Relaxed structures: I4/mmm TiH2(101) on Fm-3m TiC(100)

6 cells of TiH2(101) on 5 of TiC(100), with [010] along [011]; the film is strained by −2.9% and −4.2% in the plane and +3.7% along its normal. The learned potential PET-MAD placed the film on the substrate, for up to three pairs of terminations. DFT then relaxed up to 6 Å on each side of the interface, with the rest of the substrate held and the rest of the film rigid, and the same atoms of each slab alone.

The interface (30 C, 48 H and 54 Ti atoms), relaxed in r2SCAN+rVV10:
132
Lattice="3.0589 0 0 0 15.2945 0 0 0 35.84" pbc="T T F"
C 3.058 0 7.044
C 3.058 3.059 7.044
C 3.058 6.118 7.044
C 3.058 9.177 7.044
C 3.058 12.236 7.044
Ti 1.528 1.53 7.144
Ti 1.528 4.589 7.144
Ti 1.528 7.648 7.144
Ti 1.528 10.707 7.144
Ti 1.528 13.766 7.144
Ti 3.058 0.002 9.233
C 1.528 1.529 9.217
Ti 3.058 3.061 9.233
C 1.528 4.588 9.217
Ti 3.058 6.12 9.233
C 1.528 7.647 9.217
Ti 3.058 9.178 9.233
C 1.528 10.706 9.217
Ti 3.058 12.237 9.233
C 1.528 13.764 9.217
C 3.059 -0.001 11.37
Ti 1.528 1.532 11.378
C 3.059 3.058 11.37
Ti 1.528 4.591 11.378
C 3.059 6.117 11.37
Ti 1.528 7.649 11.378
C 3.059 9.176 11.37
Ti 1.528 10.708 11.378
C 3.059 12.235 11.37
Ti 1.528 13.767 11.378
Ti 3.049 3.072 13.53
Ti 3.056 6.112 13.532
C 1.529 7.641 13.529
Ti 0 9.174 13.509
C 1.53 10.711 13.516
Ti 3.053 12.242 13.514
C 1.52 13.78 13.533
Ti 3.044 15.291 13.519
C 1.515 1.539 13.572
C 1.522 4.581 13.571
Ti 1.494 1.534 15.629
Ti 1.53 7.655 15.648
C 3.057 9.182 15.644
Ti 1.542 10.714 15.625
C 3.025 0.025 15.735
Ti 1.519 4.586 15.709
C 0.004 6.115 15.709
C 3.057 12.246 15.658
Ti 1.506 13.771 15.659
C 3.034 3.041 15.798
Ti 3.058 9.217 17.683
Ti 0.023 12.184 17.71
Ti 0.05 6.214 17.766
C 1.613 10.712 17.834
Ti 2.987 15.187 17.806
Ti 2.975 3.108 17.9
C 1.497 7.732 17.873
C 1.453 13.749 17.869
C 1.53 4.633 18.05
C 1.389 1.545 18.663
H 0.823 6.354 19.631
H 2.663 9.081 19.601
H 0.815 11.8 19.613
H 2.832 14.494 19.599
H 2.789 3.814 19.692
Ti 1.278 13.514 20.028
Ti 1.139 8.104 20.06
Ti 2.345 10.868 20.127
Ti 2.862 0.895 20.263
Ti 1.241 3.123 20.323
Ti 2.392 5.537 20.278
H 0.933 9.919 20.845
H 2.608 7.338 20.899
H 2.68 12.614 20.874
H 1.298 15.14 20.917
H 0.92 4.807 21.037
H 2.782 2.532 21.077
H 1.31 1.535 21.372
H 1.087 8.255 22.103
H 2.592 10.827 22.089
H 1.16 13.389 22.1
H 2.756 0.603 22.214
H 2.603 5.714 22.202
H 1.149 3.217 22.28
Ti 2.618 7.46 22.844
Ti 1.083 9.991 22.801
Ti 2.675 12.549 22.81
Ti 2.669 2.351 22.921
Ti 1.094 4.922 22.913
Ti 1.211 15.072 22.863
H 1.146 1.509 23.627
H 2.632 4.084 23.616
H 1.096 6.655 23.595
H 2.62 9.188 23.564
H 1.138 11.72 23.561
H 2.721 14.256 23.587
H 2.665 2.369 24.814
H 1.136 4.918 24.814
H 2.665 7.467 24.814
H 1.136 10.016 24.814
H 2.665 12.566 24.814
H 1.136 15.115 24.814
Ti 1.135 1.555 25.522
Ti 2.664 4.104 25.522
Ti 1.135 6.654 25.522
Ti 2.664 9.203 25.522
Ti 1.135 11.752 25.522
Ti 2.664 14.301 25.522
H 2.664 0.739 26.253
H 1.134 3.288 26.253
H 2.664 5.837 26.253
H 1.134 8.386 26.253
H 2.664 10.935 26.253
H 1.134 13.485 26.253
H 1.132 1.609 27.443
H 2.661 4.158 27.443
H 1.132 6.707 27.443
H 2.661 9.256 27.443
H 1.132 11.805 27.443
H 2.661 14.354 27.443
Ti 2.662 0.793 28.101
Ti 1.133 3.342 28.101
Ti 2.662 5.891 28.101
Ti 1.133 8.44 28.101
Ti 2.662 10.989 28.101
Ti 1.133 13.538 28.101
H 2.66 2.511 28.925
H 1.131 5.06 28.925
H 2.66 7.609 28.925
H 1.131 10.158 28.925
H 2.66 12.707 28.925
H 1.131 15.256 28.925

The strained slab of I4/mmm TiH2(101) alone (48 H and 24 Ti atoms), relaxed in r2SCAN+rVV10:
72
Lattice="3.0589 0 0 0 15.2945 0 0 0 23.04" pbc="T T F"
H 1.071 1.427 6.618
H 2.601 3.976 6.618
H 1.072 6.525 6.618
H 2.601 9.074 6.618
H 1.071 11.623 6.618
H 2.601 14.172 6.618
Ti 2.601 0.596 7.516
Ti 1.072 3.145 7.516
Ti 2.601 5.694 7.516
Ti 1.072 8.243 7.516
Ti 2.601 10.792 7.516
Ti 1.071 13.341 7.516
H 2.601 2.325 8.201
H 1.072 4.874 8.201
H 2.601 7.423 8.201
H 1.071 9.973 8.201
H 2.601 12.522 8.201
H 1.071 15.071 8.201
H 2.601 0.626 9.416
H 1.072 3.175 9.416
H 2.601 5.724 9.416
H 1.072 8.273 9.416
H 2.601 10.822 9.416
H 1.071 13.371 9.416
Ti 2.601 2.355 10.174
Ti 1.071 4.904 10.174
Ti 2.601 7.453 10.174
Ti 1.071 10.002 10.174
Ti 2.601 12.552 10.174
Ti 1.071 15.101 10.174
H 1.071 1.537 10.892
H 2.601 4.086 10.892
H 1.071 6.636 10.892
H 2.601 9.184 10.892
H 1.071 11.734 10.892
H 2.6 14.283 10.892
H 2.6 2.409 12.126
H 1.071 4.958 12.126
H 2.6 7.507 12.126
H 1.071 10.056 12.126
H 2.6 12.605 12.126
H 1.071 15.154 12.126
Ti 1.07 1.595 12.834
Ti 2.6 4.144 12.834
Ti 1.07 6.693 12.834
Ti 2.6 9.242 12.834
Ti 1.07 11.791 12.834
Ti 2.6 14.34 12.834
H 2.599 0.779 13.565
H 1.069 3.328 13.565
H 2.599 5.877 13.565
H 1.069 8.426 13.565
H 2.599 10.975 13.565
H 1.069 13.524 13.565
H 1.067 1.648 14.755
H 2.596 4.197 14.755
H 1.067 6.746 14.755
H 2.596 9.295 14.755
H 1.067 11.845 14.755
H 2.596 14.394 14.755
Ti 2.597 0.832 15.413
Ti 1.068 3.381 15.413
Ti 2.597 5.93 15.413
Ti 1.068 8.479 15.413
Ti 2.597 11.028 15.413
Ti 1.068 13.578 15.413
H 1.066 0.001 16.237
H 2.595 2.55 16.237
H 1.066 5.099 16.237
H 2.595 7.648 16.237
H 1.066 10.197 16.237
H 2.595 12.746 16.237
